Relaxed structures: Fm-3m Ni(100) on P4/nmm SrTiN2(001)

5 cells of Ni(100) on 2 of SrTiN2(001), with [031] along [110]; the film is strained by +0.0% and +0.0% in the plane and +0.0% along its normal. The learned potential PET-MAD placed the film on the substrate, for up to three pairs of terminations. DFT then relaxed up to 6 Å on each side of the interface, with the rest of the substrate held and the rest of the film rigid, and the same atoms of each slab alone.

The interface (N24Ni35Sr12Ti12), relaxed in r2SCAN+rVV10:
83
Lattice="3.877 3.877 0 -3.877 3.877 0 0 0 48" pbc="T T F"
Sr 0.007 1.942 7.075
Sr 0.007 5.819 7.075
N -1.935 3.877 7.232
N 1.942 3.877 7.232
Ti -1.937 3.88 9.048
Ti 1.94 3.88 9.048
N -0.002 0.002 9.708
N 1.935 1.941 9.71
N -0.002 3.879 9.708
N 1.935 5.818 9.71
Ti 0 1.94 10.366
Ti 0 5.817 10.366
N 0 1.939 12.194
N 0 5.816 12.194
Sr -1.938 3.877 12.3
Sr 1.938 3.877 12.3
Sr 0 1.939 14.79
Sr 0 5.816 14.79
N -1.938 3.877 14.897
N 1.938 3.877 14.897
Ti -1.938 3.877 16.725
Ti 1.938 3.877 16.725
N 0 0 17.391
N -1.938 1.939 17.391
N 1.939 1.939 17.391
N 0 3.877 17.391
Ti 0 1.939 18.058
Ti 0 5.816 18.058
N 0 1.939 19.886
N 0 5.816 19.886
Sr -1.938 3.877 19.992
Sr 1.938 3.877 19.992
Sr 0 1.939 22.482
Sr 0 5.816 22.482
N -1.938 3.877 22.589
N 1.938 3.877 22.589
Ti -1.926 3.871 24.423
Ti 1.949 3.877 24.423
N -1.903 1.935 25.125
N -3.861 3.889 25.093
N 0.016 3.856 25.107
N -1.937 5.812 25.075
Ti 0.034 1.93 25.803
Ti 0.01 5.813 25.758
N -0.015 5.828 27.537
N 0.079 1.916 27.687
Sr -1.907 3.839 27.725
Sr 1.971 3.889 27.727
Ni 0.182 1.903 29.623
Ni -1.157 4.897 30.44
Ni -0.341 7.255 30.418
Ni -1.937 2.55 30.485
Ni 1.181 4.088 30.506
Ni 1.956 2.549 32.094
Ni -0.358 3.309 32.09
Ni -2.689 4.142 32.087
Ni 2.781 4.888 32.086
Ni 0.406 5.667 32.127
Ni 0.419 1.79 33.845
Ni -1.904 2.557 33.841
Ni 1.192 4.108 33.841
Ni -1.138 4.887 33.848
Ni -0.353 7.218 33.845
Ni 1.969 2.561 35.573
Ni -0.357 3.337 35.573
Ni -2.683 4.112 35.573
Ni 2.744 4.888 35.573
Ni 0.418 5.663 35.573
Ni 0.418 1.786 37.309
Ni -1.908 2.561 37.309
Ni 1.194 4.112 37.309
Ni -1.133 4.888 37.309
Ni -0.357 7.214 37.309
Ni 1.969 2.561 39.044
Ni -0.357 3.337 39.044
Ni -2.683 4.112 39.044
Ni 2.744 4.888 39.044
Ni 0.418 5.663 39.044
Ni 0.418 1.786 40.779
Ni -1.908 2.561 40.779
Ni 1.194 4.112 40.779
Ni -1.133 4.888 40.779
Ni -0.357 7.214 40.779

The strained slab of Fm-3m Ni(100) alone (Ni35), relaxed in r2SCAN+rVV10:
35
Lattice="3.877 3.877 0 -3.877 3.877 0 0 0 24" pbc="T T F"
Ni 0.43 1.786 6.839
Ni -1.897 2.562 6.839
Ni 1.205 4.112 6.839
Ni -1.121 4.888 6.839
Ni -0.346 7.214 6.839
Ni 1.98 2.562 8.512
Ni -0.346 3.337 8.512
Ni -2.672 4.112 8.512
Ni 2.756 4.888 8.512
Ni 0.43 5.663 8.512
Ni 0.43 1.786 10.263
Ni -1.897 2.562 10.263
Ni 1.205 4.112 10.263
Ni -1.121 4.888 10.263
Ni -0.346 7.214 10.263
Ni 1.981 2.562 12
Ni -0.346 3.337 12
Ni -2.672 4.112 12
Ni 2.756 4.888 12
Ni 0.43 5.663 12
Ni 0.43 1.786 13.735
Ni -1.897 2.562 13.735
Ni 1.205 4.112 13.735
Ni -1.121 4.888 13.735
Ni -0.346 7.214 13.735
Ni 1.981 2.562 15.47
Ni -0.346 3.337 15.47
Ni -2.672 4.112 15.47
Ni 2.756 4.888 15.47
Ni 0.43 5.663 15.47
Ni 0.43 1.786 17.206
Ni -1.897 2.562 17.206
Ni 1.205 4.112 17.206
Ni -1.121 4.888 17.206
Ni -0.346 7.214 17.206
